Relaxed structures: amorphous Si59Sr24La17 oxynitride with 34% N

A learned potential made each cell by melting and quenching, and DFT then relaxed it at 0 K.

A cell of the glass, with its volume free (La7N21O39Si25Sr10), relaxed in r2SCAN+rVV10:
102
Lattice="11.4228 0 0 0 11.4228 0 0 0 11.4228" pbc="T T T"
O 9.232 3.212 0.223
O 8.323 6.582 0.179
La 3.915 5.679 0.387
O 10.707 6.709 0.392
Si 6.741 6.537 0.497
O 1.92 1.122 0.563
O 10.912 11.409 0.663
O 6.189 8.002 0.811
N 0.325 4.133 0.851
Si 0.616 5.789 0.901
La 7.038 2.6 1.171
O 6.236 5.281 1.366
Si 9.412 6.485 1.399
Si 10.301 3.607 1.499
O 8.384 0.722 1.553
Sr 0.018 8.986 1.579
O 5.409 0.944 1.674
Si 9.942 0.641 2.012
Sr 7.692 9.778 2.06
N 9.372 4.962 2.184
O 9.402 7.786 2.347
N 10.528 2.196 2.425
O 2.9 4.369 2.498
N 0.881 6.438 2.459
N 3.65 6.853 2.47
La 1.666 2.299 2.652
Si 2.387 5.871 3.016
N 10.144 10.713 3.023
Si 5.063 0.508 3.215
N 7.349 3.389 3.472
O 3.577 1.096 3.597
Si 8.471 4.666 3.689
N 5.468 10.283 3.663
Sr 5.414 5.254 3.793
La 3.83 8.536 4.036
O 7.785 6.056 4.188
Sr 10.687 6.575 4.343
O 0.62 0.703 4.431
Si 11.014 10.883 4.434
N 6.041 1.075 4.608
O 9.698 4.394 4.72
O 2.222 5.773 4.712
O 0.392 9.426 4.769
Si 6.909 2.551 4.895
O 1.58 3.137 4.899
O 5.004 7.128 5.211
Si 5.99 10.852 5.247
La 10.565 2.45 5.57
O 5.698 3.413 5.651
Si 1.783 4.51 5.736
O 10.09 11.087 5.797
La 3.822 2.059 5.915
O 8.148 2.255 5.901
N 7.171 10.125 6.137
Sr 7.128 7.403 6.207
O 4.493 10.924 6.238
N 2.598 8.852 6.312
Si 0.949 9.069 6.301
O 0.098 7.633 6.531
N 0.368 4.891 6.555
O 3.029 4.201 6.716
Sr 3.734 6.55 7.215
Si 3.768 9.731 7.166
Si 0.223 6.266 7.434
Si 10.503 11.227 7.397
O 10.898 1.341 7.62
N 0.455 10.141 7.557
O 4.893 8.713 7.66
Si 7.592 10.003 7.765
Sr 7.153 1.985 8.044
N 7.569 5.29 8.196
O 4.53 2.079 8.329
O 10.182 6.227 8.255
N 9.185 10.685 8.347
N 7.608 8.423 8.414
Si 9.128 4.994 8.512
O 1.445 6.474 8.507
O 3.036 10.403 8.536
O 4.874 4.875 8.598
N 9.823 3.647 9.034
Si 1.425 10.065 8.991
N 6.739 11.024 9.044
Si 4.639 3.371 9.314
Si 6.393 4.965 9.333
Sr 1.095 4 9.675
Sr 9.712 8.316 9.689
O 3.587 7.391 9.838
La 5.844 8.763 9.79
Si 8.286 11.11 9.81
Si 1.961 7.32 9.943
O 1.186 11.42 9.871
N 1.104 8.768 10.006
O 8.639 1.298 10.083
N 6.192 3.438 10.11
Si 9.71 2.519 10.235
O 3.383 3.335 10.335
Sr 3.775 0.75 10.423
O 6.149 6.239 10.375
O 11.236 1.998 10.477
O 8.495 10.039 11.001
N 1.71 6.119 11.091
Si 0.587 0.754 11.177

A cell of the glass, with its volume free (La7N19O38Si23Sr10), relaxed in r2SCAN+rVV10:
97
Lattice="11.1661 0 0 0 11.1661 0 0 0 11.1661" pbc="T T T"
N 8.311 2.55 0.191
Si 7.096 9.158 0.421
O 10.66 1.125 0.553
Si 4.747 4.124 0.568
O 5.205 2.616 0.659
O 5.83 10.129 0.659
La 3.537 9.433 0.814
La 10.845 9.847 0.914
O 3.162 4.54 1.007
Si 9.488 2.015 1.278
Si 9.051 7.357 1.489
N 5.526 5.23 1.585
N 7.636 8.215 1.632
O 8.734 5.755 1.683
O 3.628 0.433 1.884
Sr 1.465 2.231 2.134
O 10.29 3.188 2.109
Si 3.961 5.635 2.229
N 3.591 7.3 2.237
O 8.719 1.056 2.468
Sr 7.143 3.313 2.491
N 10.215 7.939 2.555
N 1.66 9.29 2.834
O 10.879 11.063 3.185
Si 4.257 0.922 3.268
Si 2.42 7.856 3.327
O 5.573 1.822 3.424
Sr 6.427 7.047 3.424
La 10.197 5.187 3.484
N 3.653 4.875 3.68
Si 9.328 0.278 3.789
O 1.44 6.574 3.873
O 3.01 1.866 3.994
Si 9.579 8.49 4.019
O 8.691 9.909 3.962
O 1.016 4.018 4.075
Si 0.824 10.126 4.065
Si 2.19 5.116 4.396
N 4.154 11.011 4.642
O 8.768 3.807 4.703
O 8.819 7.271 4.756
O 3.091 8.257 4.839
O 5.679 8.757 4.814
O 10.925 9.056 4.911
Si 4.28 9.423 5.224
Si 2.809 0.797 5.321
N 9.241 1.022 5.262
O 6.036 5.485 5.292
N 1.4 11.079 5.304
La 4.954 3.408 5.365
Si 8.589 2.525 5.774
O 6.979 2.333 5.988
O 2.36 5.266 6.003
Sr 6.72 10.968 6.108
Sr 1.078 7.43 6.363
Sr 0.691 3.336 6.481
N 3.085 1.853 6.614
Sr 8.058 5.793 6.611
La 4.519 6.695 6.621
O 10.674 5.604 6.682
N 4.261 9.473 6.878
O 9.402 2.962 7.145
Sr 10.733 10.817 7.079
O 4.836 4.507 7.547
O 6.27 7.322 7.974
Si 2.766 1.612 8.243
Si 10.661 5.609 8.319
O 2.77 6.984 8.332
Si 3.619 9.843 8.321
N 6.889 10.069 8.543
N 1.863 9.493 8.586
N 1.09 1.207 8.683
O 9.002 0.479 8.787
Si 4.813 3.583 8.836
N 9.648 9.057 8.809
O 5.926 2.464 8.905
O 0.278 4.273 8.855
Si 6.098 8.627 8.917
O 3.253 3 9.05
N 9.139 6.029 8.987
N 0.293 7.044 8.956
N 3.48 0.246 9.061
Si 1.762 7.903 9.25
Si 8.452 10.162 9.184
O 4.52 8.96 9.421
La 9.913 2.436 9.452
Si 9.859 7.54 9.478
Si 1.783 11.019 9.488
Sr 2.245 5.201 9.978
O 4.889 4.639 10.143
O 6.721 8.079 10.367
La 6.433 1.057 10.611
Sr 7.288 5.681 10.703
O 2.055 7.83 10.828
O 8.27 10.188 10.906
O 1.577 10.682 11.05
O 9.775 7.643 11.154

A cell of the glass, with its volume free (La7N21O41Si26Sr10), relaxed in r2SCAN+rVV10:
105
Lattice="11.4054 0 0 0 11.4054 0 0 0 11.4054" pbc="T T T"
O 7.154 6.119 0.049
N 2.895 5.311 0.243
Sr 8.072 0.728 0.349
O 5.08 7.83 0.272
Si 4.211 0.473 0.453
Si 10.196 5.884 0.578
N 10.865 2.099 0.694
Si 11.343 0.418 0.804
Si 5.419 2.946 0.805
O 5.598 1.27 0.86
O 3.006 1.542 1.024
N 10.127 10.621 1.021
O 0.405 5.89 1.121
N 7.003 3.692 1.313
Si 7.553 5.326 1.429
N 3.679 10.588 1.411
Sr 8.667 8.541 1.489
Sr 1.374 3.528 1.716
N 9.148 5.552 1.879
N 0.956 0.318 2.19
Si 2.599 0.3 2.214
O 4.965 3.112 2.439
La 5.276 9.256 2.445
O 6.609 6.118 2.576
Si 6.567 3.103 2.937
Sr 3.985 5.348 3.038
O 10.42 8.099 3.046
O 7.399 1.779 3.191
Sr 9.771 2.544 3.155
La 11.097 10.122 3.535
O 7.367 8.316 3.729
N 3.242 0.542 3.821
N 2.609 3.389 3.884
O 0.084 4.057 3.977
O 3.673 9.223 4.023
La 10.339 6.166 4.117
Si 6.728 6.816 4.106
O 6.461 10.596 4.085
O 1.862 5.93 4.195
O 6.534 3.911 4.369
O 10.2 0.729 4.519
O 5.164 6.927 4.487
Si 2.687 1.956 4.671
Si 1.527 4.406 4.744
Si 3.253 10.531 4.855
Si 7.355 9.548 4.958
O 9.081 3.863 5.188
N 7.754 6.194 5.268
Sr 6.43 1.28 5.428
O 1.264 1.493 5.448
N 8.951 9.972 5.37
Si 7.661 4.518 5.526
N 1.698 10.208 5.501
Sr 2.66 7.642 5.658
Si 9.509 0.103 5.854
O 3.775 1.998 5.935
O 11.12 7.145 6.113
Si 1.088 0.11 6.334
N 6.556 8.89 6.327
N 4.368 10.82 6.268
N 1.462 4.176 6.43
O 8.522 1.131 6.569
O 3.87 5.495 6.674
Sr 10.684 2.909 6.784
O 10.952 0.026 6.869
Si 3.743 0.805 7.025
O 7.009 4.249 6.989
La 5.75 6.479 7.224
Sr 9.046 8.337 7.24
Si 5.302 9.602 7.19
Si 2.527 4.985 7.429
O 2.191 0.558 7.624
Si 0.193 6.812 7.618
O 1.798 6.496 7.712
O 4.222 8.461 7.705
O 4.782 1.36 8.114
O 10.675 5.488 8.103
O 11.222 8.131 8.464
N 5.918 10.262 8.709
O 2.937 4.296 8.925
Si 5.43 0.392 9.313
Sr 7.044 3.417 9.311
O 8.688 9.623 9.316
N 0.118 3.125 9.409
Si 11.173 4.795 9.524
O 6.726 7.876 9.554
N 5.012 5.909 9.659
Si 7.144 9.506 9.766
O 6.662 1.177 9.864
La 2.106 1.862 9.866
O 0.863 5.88 9.991
O 8.963 2.247 10.097
N 4.037 0.086 10.248
La 3.644 8.971 10.187
Si 3.876 4.8 10.317
La 10.929 9.331 10.405
Si 10.298 2.875 10.687
Si 5.946 6.877 10.652
O 0.791 0.073 10.769
N 4.658 3.365 10.819
N 10.042 4.643 10.804
O 1.792 7.952 11.188
O 10.001 7.366 11.337
O 6.935 9.897 11.335
Si 1.58 6.334 11.388

A cell of the glass, with its volume free (La7N19O38Si23Sr10), relaxed in r2SCAN+rVV10:
97
Lattice="11.129 0 0 0 11.129 0 0 0 11.129" pbc="T T T"
N 0.507 0.387 0.092
Sr 6.274 4.775 0.141
Si 6.209 1.502 0.222
O 1.893 6.161 0.195
O 0.406 8.706 0.299
O 8.67 4.233 0.422
O 5.33 0.019 0.455
Si 3.558 2.617 0.497
N 5.159 7.303 0.534
Sr 9.467 1.719 0.558
O 9.395 10.336 0.924
O 3.403 4.09 1.193
La 10.607 6.643 1.179
Si 2.519 5.415 1.525
N 7.034 1.693 1.721
O 3.177 9.944 1.734
O 3.541 1.465 1.779
Si 4.31 11.098 1.76
O 8.956 7.948 2.031
Si 5.093 6.811 2.148
O 1.085 4.8 2.16
Si 8.972 9.512 2.272
O 10.663 2.548 2.49
O 6.136 5.561 2.491
N 3.413 6.46 2.471
Sr 1.132 0.516 2.697
N 7.555 10.155 2.93
Sr 7.795 3.761 3.034
Si 11.082 3.98 3.03
Si 6.876 0.686 3.062
O 9.904 5.09 3.208
N 5.238 10.981 3.197
N 5.394 8.004 3.348
O 10.227 9.965 3.274
O 0.565 7.54 3.383
Si 6.089 9.472 3.654
La 2.996 8.13 4.04
Si 11.063 8.84 4.157
N 7.295 1.396 4.53
O 0.524 3.881 4.572
O 1.228 9.712 4.58
Sr 4.418 1.752 4.717
O 3.163 3.872 4.803
N 1.862 1.429 4.958
O 6.161 3.707 5.053
Sr 6.387 6.166 5.084
O 10.024 8.235 5.237
Si 1.741 3.012 5.272
O 6.342 9.508 5.266
Sr 8.591 10.48 5.426
La 10.979 6.092 5.454
Si 7.089 2.564 5.776
N 2.501 6.36 5.82
O 8.536 3.377 5.96
Si 3.103 4.812 6.178
O 1.864 3.803 6.771
O 9.001 5.784 6.797
O 2.881 8.853 6.77
La 1.625 10.965 6.773
O 10.422 10.48 6.945
O 4.046 0.543 6.963
O 5.371 7.235 6.979
Si 2.262 7.404 7.173
N 6.609 2.033 7.333
Si 8.987 4.236 7.272
La 5.342 9.742 7.332
N 4.294 4.667 7.356
O 10.549 3.702 7.518
O 0.7 7.212 7.576
O 7.932 10.108 7.848
Si 4.647 6.189 7.977
Si 9.447 10.76 8.213
N 9.269 1.368 8.287
La 4.305 2.274 8.442
N 0.948 1.448 8.472
Si 10.674 2.305 8.483
O 3.154 6.865 8.492
Sr 9.449 7.648 8.453
Si 7.714 2.081 8.631
N 8.213 3.876 8.79
Sr 1.396 4.76 9.295
O 5.49 6.075 9.358
O 5.225 8.805 9.514
N 9.898 9.887 9.563
O 2.563 10.707 9.605
O 10.16 5.732 9.931
Si 1.604 0.905 9.999
O 10.518 3.162 9.968
N 7.28 1.326 10.076
Si 9.319 4.349 10.075
O 7.521 7.532 10.083
Si 5.916 7.475 10.196
N 2.466 2.343 10.41
Sr 7.447 9.937 10.465
La 2.934 8.639 10.845
N 5.082 2.657 10.902
Si 10.772 10.094 10.963

A cell of the glass, with its volume free (La7N21O39Si25Sr10), relaxed in r2SCAN+rVV10:
102
Lattice="11.4607 0 0 0 11.4607 0 0 0 11.4607" pbc="T T T"
La 11.085 2.821 0.051
O 6.146 7.283 0.173
O 10.215 9.004 0.616
O 6.279 1.39 1.101
N 10.778 0.199 1.223
Si 9.149 0.676 1.246
N 7.266 4.325 1.429
N 1.102 6.965 1.354
O 3.358 4.283 1.534
N 5.309 10.332 1.501
Si 11.026 10.048 1.689
N 9.207 2.232 1.864
N 0.482 3.922 1.873
Si 6.314 0.067 2.032
Sr 5.291 5.948 2.035
O 7.964 11.11 2.022
O 3.566 8.163 2.102
N 1.169 9.674 2.091
Sr 2.54 0.212 2.325
Si 2.064 3.777 2.293
Si 1.882 8.129 2.271
Si 8.264 3.489 2.514
Si 4.793 9.185 2.617
La 11.027 6.021 2.91
O 10.098 9.701 3.02
O 9.273 4.493 3.359
N 6.074 8.358 3.371
O 6.078 0.577 3.56
N 2.179 2.736 3.577
O 3.908 10.13 3.72
Sr 11.006 2.27 3.827
O 1.509 7.59 3.809
O 7.551 2.804 3.953
N 4.942 3.09 4.217
La 8.182 9.577 4.183
O 1.017 0.314 4.415
Si 6.204 1.998 4.35
N 5.587 5.866 4.566
Si 3.34 2.765 4.755
O 9.871 7.563 4.762
La 0.25 9.458 4.756
Si 5.743 7.531 4.855
Si 5.085 4.477 5.332
O 11.438 5.53 5.322
Si 3.841 9.69 5.301
Sr 8.121 5.048 5.542
N 4.336 8.129 5.582
N 3.219 1.33 5.737
O 3.406 4.195 5.706
Si 1.809 0.204 5.855
O 6.101 1.423 5.898
Sr 2.392 6.517 5.927
O 7.045 7.98 5.861
Si 10.681 6.794 5.989
N 2.389 10.063 6.005
N 9.655 10.509 6.108
O 4.955 10.64 6.165
O 10.341 1.985 6.284
Si 4.689 0.765 6.547
O 6.061 4.191 6.567
O 0.22 7.868 6.698
Si 10.471 0.332 6.88
O 9.528 6.412 7.085
N 0.712 0.298 7.158
La 8.654 8.674 7.593
O 8.918 3.703 7.701
Si 10.063 2.57 7.843
La 4.901 8.647 7.927
Sr 6.826 2.515 7.996
N 4.575 1.226 8.121
Sr 2.168 2.459 8.135
N 3.165 7.26 8.174
N 9.638 0.972 8.38
Sr 1.549 9.447 8.398
O 11.255 3.198 8.752
O 2.929 4.484 9
O 7.984 10.349 9.021
O 6.728 7.695 9.092
La 9.861 5.43 9.254
Si 3.343 6.03 9.274
O 3.806 10.302 9.281
Si 4.284 0.373 9.556
Si 9.147 11.336 9.581
O 4.959 5.777 9.78
O 9.482 7.824 9.765
O 10.475 10.265 9.773
Si 6.316 6.579 10.212
O 5.822 0.27 10.277
O 7.494 5.438 10.28
O 0.574 8.101 10.339
O 3.256 1.308 10.433
N 6.716 2.887 10.441
Si 10.542 8.769 10.515
O 0.151 5.479 10.72
O 2.663 6.448 10.717
Sr 4.241 3.504 10.878
O 9.234 3.843 10.922
N 8.456 0.573 11.044
Si 6.839 1.337 11.013
Si 1.136 6.686 11.185
Sr 6.976 9.451 11.167
Si 7.635 4.062 11.267

A cell of the glass, with its volume free (La7N19O39Si24Sr9), relaxed in r2SCAN+rVV10:
98
Lattice="11.1583 0 0 0 11.1583 0 0 0 11.1583" pbc="T T T"
Sr 7.786 4.674 0.059
N 8.301 0.357 0.207
Si 10.126 7.776 0.238
O 0.364 6.891 0.727
N 5.799 6.886 0.706
O 3.911 9.742 0.76
Si 9.572 1.464 0.904
La 1.355 10.547 0.936
N 9.455 3.132 1.001
O 1.834 3.689 0.973
Si 4.541 0.055 1.229
O 4.261 4.204 1.348
Si 2.795 4.949 1.254
O 3.246 0.978 1.536
N 9.319 8.259 1.671
O 6.609 3.625 2.005
Si 6.55 6.732 2.256
Si 0.978 6.969 2.33
Sr 3.94 7.95 2.449
N 9.532 0.862 2.516
N 8.013 5.865 2.482
N 2.335 5.953 2.5
N 1.447 8.589 2.488
Si 5.261 4.198 2.645
Si 9.29 6.876 2.57
La 7.829 10.228 2.672
O 5.294 10.762 2.658
O 6.53 8.217 2.9
O 5.415 5.816 3.127
La 8.549 3.239 3.217
N 10.735 6.332 3.241
Sr 2.219 2.246 3.306
N 0.864 11.104 3.573
Si 10.433 0.48 3.878
N 4.506 3.439 3.909
Si 1.529 9.553 3.911
O 3.25 9.715 4.044
O 6.765 1.65 4.161
Si 4.588 10.63 4.199
O 4.087 0.981 4.477
Si 5.297 2.18 4.692
O 9.349 10.628 4.673
O 10.521 1.874 4.827
Si 10.566 5.879 4.926
N 0.962 8.761 5.245
O 5.658 10.041 5.221
N 9.832 4.408 5.282
Sr 3.564 5.297 5.356
O 0.979 5.999 5.497
O 9.672 7.046 5.664
Si 10.158 2.961 6.058
Si 1.352 7.476 6.222
Sr 7.232 0.519 6.388
N 5.429 2.302 6.351
La 10.278 9.434 6.522
O 2.896 7.325 6.659
O 0.396 3.042 6.949
O 2.87 3.449 6.916
Sr 5.205 8.166 6.95
N 9.022 2.227 7.109
O 5.155 5.631 7.19
Si 4.155 2.433 7.357
O 0.337 7.671 7.541
O 1.397 10.719 7.598
N 7.865 8.433 7.665
Si 1.53 3.802 7.876
La 9.258 6.315 7.881
O 3.558 1.087 8.011
O 7.253 4.286 7.958
Si 5.677 4.608 8.278
O 1.219 5.285 8.336
Si 8.325 3.079 8.383
O 3.811 9.638 8.539
Si 2.766 10.87 8.479
O 4.725 3.305 8.643
La 0.075 1.144 8.705
Si 8.138 9.593 8.807
N 9.544 10.559 8.758
O 6.88 10.824 9.009
O 9.414 4.008 9.147
Sr 2.151 7.373 9.137
O 1.56 2.92 9.238
O 7.421 2.189 9.496
O 4.573 7.324 9.494
O 5.736 5.094 9.87
O 2.215 0.114 9.972
Si 7.008 0.8 10.323
O 9.565 6.681 10.316
La 5.526 9.192 10.338
O 8.211 9.169 10.411
Si 9.585 10.508 10.525
Sr 3.471 2.366 10.622
Si 4.849 6.223 10.663
Sr 0.011 4.441 10.77
O 10.73 9.206 10.814
N 10.731 0.641 11.047
O 3.238 5.818 11.003
N 5.531 0.612 11.14
